Relaxed structures from a DFT study of Y on Al's site paired with one Al vacancy in Al2Y (Fd-3m)

They can include metastable forms and reference structures, such as a clean host or a free molecule. Learned potentials proposed many of the starting structures, and made any amorphous part.

A periodic cell (Al62Y33), relaxed in r2SCAN:
95
Lattice="7.8549 7.8549 7.8549 -7.8549 7.8549 7.8549 7.8549 -7.8549 7.8549" pbc="T T T"
Y -0.234 3.924 3.93
Al 1.055 1.115 4.806
Y 1.965 -1.926 5.871
Y 1.881 6.049 6.048
Al 1.055 3.047 6.739
Al 2.946 1.04 6.813
Al 6.878 -2.946 6.89
Al 4.911 -0.967 6.861
Al -1.024 4.922 6.889
Al 4.942 6.92 6.92
Y 3.912 -3.913 7.84
Y 0.005 0.029 7.824
Y 3.935 3.962 7.835
Y 7.855 -0.017 7.87
Al 6.826 -4.926 8.81
Al 2.936 -0.947 8.8
Al 4.911 0.992 8.82
Al -0.972 2.942 8.806
Al 6.875 2.936 8.837
Al 0.971 4.909 8.846
Al 8.84 4.893 8.846
Al -4.907 6.84 8.816
Al -2.913 8.788 8.788
Al 8.867 -3.018 8.905
Al 2.948 6.893 8.868
Y -5.974 9.661 9.659
Y 5.863 -1.957 9.81
Y 9.815 1.94 9.831
Y 1.965 1.983 9.779
Y -1.966 5.879 9.818
Y 5.889 5.89 9.829
Al -2.808 10.719 10.742
Al 0.983 -0.967 10.78
Al -0.98 0.983 10.784
Al 6.878 0.963 10.799
Al 4.906 2.952 10.789
Al -4.905 4.906 10.802
Al 2.95 4.906 10.802
Al 0.985 6.862 10.816
Al 8.825 6.862 10.799
Al -0.953 8.809 10.788
Al 6.831 8.819 10.786
Al 8.867 -1.052 10.872
Y 10.564 -3.684 11.538
Y -3.919 7.874 11.746
Y 3.912 0.013 11.767
Y 11.784 -0.023 11.817
Y 0.001 3.927 11.775
Y 7.856 3.933 11.781
Y 3.914 7.845 11.796
Al 0.982 0.993 12.741
Al 4.867 -2.937 12.768
Al 6.826 -0.957 12.78
Al 8.817 1.009 12.765
Al 2.947 2.952 12.753
Al 10.802 2.955 12.757
Al -2.949 4.919 12.756
Al 4.909 4.911 12.772
Al -0.98 6.872 12.772
Al 6.883 6.902 12.767
Al 0.984 8.823 12.78
Al 2.931 10.79 12.773
Al -2.808 12.821 12.845
Y -1.971 1.974 13.736
Y 5.884 1.973 13.734
Y -1.933 9.82 13.743
Y 5.868 9.815 13.749
Y 1.96 5.877 13.768
Al 4.899 -0.986 14.722
Al 2.949 0.965 14.689
Al 10.804 1.019 14.743
Al 0.962 2.943 14.7
Al 8.837 2.967 14.716
Al 6.875 4.924 14.725
Al 4.903 6.862 14.745
Al 0.984 10.783 14.741
Al 2.937 8.803 14.76
Al -0.952 12.775 14.754
Y 7.846 0.016 15.724
Y 3.929 3.892 15.732
Y 3.914 11.767 15.718
Al 12.754 0.987 16.694
Al 6.901 2.936 16.667
Al 8.838 4.928 16.676
Al 4.903 8.818 16.701
Al 2.949 6.782 16.781
Y 9.82 1.971 17.677
Y 5.921 5.892 17.672
Al 12.721 2.94 18.646
Al 10.784 4.919 18.644
Al 4.909 10.791 18.652
Y 7.885 3.929 19.634
Al 6.901 6.896 20.627
Y 9.82 5.886 21.592
Y 7.846 7.839 23.547

A periodic cell (Al62Y33), relaxed in r2SCAN:
95
Lattice="7.8549 7.8549 7.8549 -7.8549 7.8549 7.8549 7.8549 -7.8549 7.8549" pbc="T T T"
Y -0.068 3.85 3.949
Al 0.963 0.953 4.926
Al 2.951 2.866 4.986
Al 4.981 4.902 4.982
Y 1.963 -1.961 5.886
Y -1.965 1.976 5.885
Y 1.948 5.927 5.966
Al 6.859 -2.956 6.858
Al 4.9 -0.991 6.871
Al 2.941 0.974 6.882
Al 0.966 2.928 6.898
Al -1 4.922 6.866
Al 4.927 6.892 6.901
Y 7.827 0.02 7.841
Y 3.925 3.924 7.859
Y 0.011 7.858 7.894
Al 6.845 -4.935 8.811
Al 2.951 -0.991 8.842
Al 4.894 0.985 8.84
Al -0.988 2.961 8.823
Al 0.986 4.908 8.84
Al -4.893 6.861 8.816
Al 2.942 6.876 8.842
Al 4.905 8.837 8.835
Al 6.877 2.939 8.855
Y 5.881 -1.98 9.785
Y 1.963 1.966 9.82
Y -1.961 5.892 9.808
Y 5.89 5.887 9.821
Y -5.92 9.751 9.78
Y 1.968 9.825 9.826
Al 2.947 -2.947 10.791
Y 10.751 -2.925 10.819
Al 0.989 -0.976 10.794
Al -0.974 0.994 10.797
Al 6.865 0.985 10.82
Al 4.897 2.945 10.795
Al -2.941 2.955 10.8
Al -4.91 4.909 10.796
Al 2.944 4.908 10.798
Al 0.992 6.87 10.805
Al 8.836 6.863 10.792
Al -0.975 8.836 10.798
Al 6.863 8.82 10.792
Al -2.887 10.736 10.804
Al 8.707 -0.897 10.854
Y 3.903 -0.002 11.769
Y 11.807 0.071 11.822
Y 0.001 3.934 11.775
Y 7.854 3.931 11.781
Y -3.925 7.848 11.777
Y 3.929 7.853 11.781
Al 4.924 -2.927 12.769
Al 0.986 0.984 12.757
Al 8.799 1.012 12.787
Al 2.952 2.938 12.754
Al 10.786 2.947 12.764
Al -2.954 4.914 12.752
Al 4.91 4.907 12.757
Al -0.981 6.868 12.756
Al 6.872 6.871 12.761
Al 0.989 8.839 12.76
Al 2.954 10.823 12.762
Y 1.979 -1.963 13.736
Y -1.968 1.967 13.735
Y 5.892 1.991 13.743
Y 1.965 5.889 13.739
Y -1.936 9.789 13.769
Al 4.939 -0.995 14.703
Al 2.955 0.978 14.712
Al 10.797 0.997 14.747
Al 0.965 2.922 14.697
Al 8.838 2.951 14.736
Al 6.879 4.91 14.72
Al 4.927 6.895 14.702
Al 2.949 8.847 14.718
Al 0.989 10.805 14.728
Al -0.972 12.767 14.736
Y 3.954 3.901 15.653
Y 11.775 3.928 15.702
Y 7.858 7.85 15.711
Y 3.916 11.777 15.718
Y 0.007 15.698 15.706
Al 0.902 4.902 16.598
Al 2.926 6.959 16.624
Al 4.929 0.963 16.668
Al 6.895 2.929 16.674
Al 8.842 4.912 16.688
Al 4.93 8.866 16.67
Al 0.99 12.758 16.696
Y 5.946 5.928 17.645
Y 1.974 9.825 17.672
Al 12.751 2.939 18.645
Y 7.856 3.934 19.636
Al 6.898 6.892 20.636

A periodic cell (Al62Y33), relaxed in r2SCAN:
95
Lattice="7.8549 7.8549 7.8549 -7.8549 7.8549 7.8549 7.8549 -7.8549 7.8549" pbc="T T T"
Y 3.92 -0.004 3.928
Y -0.065 3.891 3.958
Al 0.96 0.951 4.927
Al -2.952 4.906 4.911
Al 2.948 2.867 4.984
Y 5.912 1.938 5.92
Y -5.888 5.891 5.891
Y 1.923 5.905 5.95
Al 6.863 -2.952 6.862
Al 4.909 -0.988 6.876
Al 2.942 0.972 6.882
Al 0.957 2.926 6.895
Al -0.994 4.909 6.883
Al 6.87 4.927 6.887
Al -2.949 6.865 6.875
Y 3.92 3.944 7.85
Y 3.931 -3.897 7.863
Y 0.01 -0.008 7.854
Y -0.025 7.842 7.863
Y 7.851 7.849 7.855
Al 6.843 -4.925 8.815
Al 2.955 -0.988 8.848
Al 4.905 0.984 8.844
Al -0.981 2.948 8.838
Al 6.873 2.952 8.842
Al 0.97 4.914 8.844
Al 8.844 4.902 8.843
Al -4.914 6.861 8.833
Al 2.951 6.897 8.819
Al -2.926 8.804 8.819
Y 5.894 -1.963 9.824
Y 1.97 1.966 9.815
Y 9.827 1.959 9.835
Y -1.97 5.885 9.824
Y 5.899 5.879 9.828
Y -5.924 9.748 9.778
Y 1.963 9.826 9.85
Al 0.989 -0.98 10.797
Al 8.758 -0.91 10.8
Al -0.969 0.992 10.799
Al 6.877 0.996 10.818
Al -2.933 2.954 10.805
Al 4.903 2.952 10.792
Al 2.952 4.924 10.783
Al 10.794 4.892 10.816
Al 0.983 6.864 10.802
Al 8.832 6.863 10.797
Al -0.97 8.826 10.794
Al 6.849 8.821 10.783
Al -2.867 10.718 10.806
Y 3.925 0 11.781
Y 0.007 3.933 11.776
Y 7.848 3.937 11.769
Y 3.921 7.857 11.764
Al 6.847 -0.969 12.783
Al 0.986 0.984 12.756
Al 8.833 1.016 12.802
Al 2.951 2.942 12.751
Al 10.796 2.929 12.787
Al -2.946 4.912 12.755
Al 4.915 4.906 12.753
Al -0.981 6.866 12.757
Al 6.874 6.869 12.759
Al 0.983 8.84 12.758
Al 2.938 10.812 12.757
Al -2.866 12.763 12.836
Y -1.937 1.972 13.733
Y 5.896 1.964 13.74
Y 1.972 5.891 13.742
Y 9.827 5.873 13.748
Y 5.882 9.819 13.738
Al 2.946 0.969 14.715
Al 0.963 2.928 14.695
Al 8.859 2.927 14.721
Al 6.898 4.892 14.711
Al 4.932 6.892 14.696
Al 2.951 8.847 14.718
Al 0.987 10.808 14.729
Al 12.768 -0.944 14.761
Y 3.963 3.888 15.639
Y -0.02 7.884 15.684
Y 3.922 11.78 15.712
Al 0.904 4.915 16.609
Al 2.944 6.949 16.611
Al 12.743 0.974 16.673
Al 6.905 2.924 16.677
Al 8.843 4.908 16.694
Al 4.935 8.86 16.671
Y 5.956 5.922 17.635
Al 12.759 2.948 18.654
Y 2.946 4.908 18.652
Al 10.801 4.907 18.653
Y 7.853 3.933 19.638
Y 3.969 7.914 19.65
Al 6.9 6.891 20.631
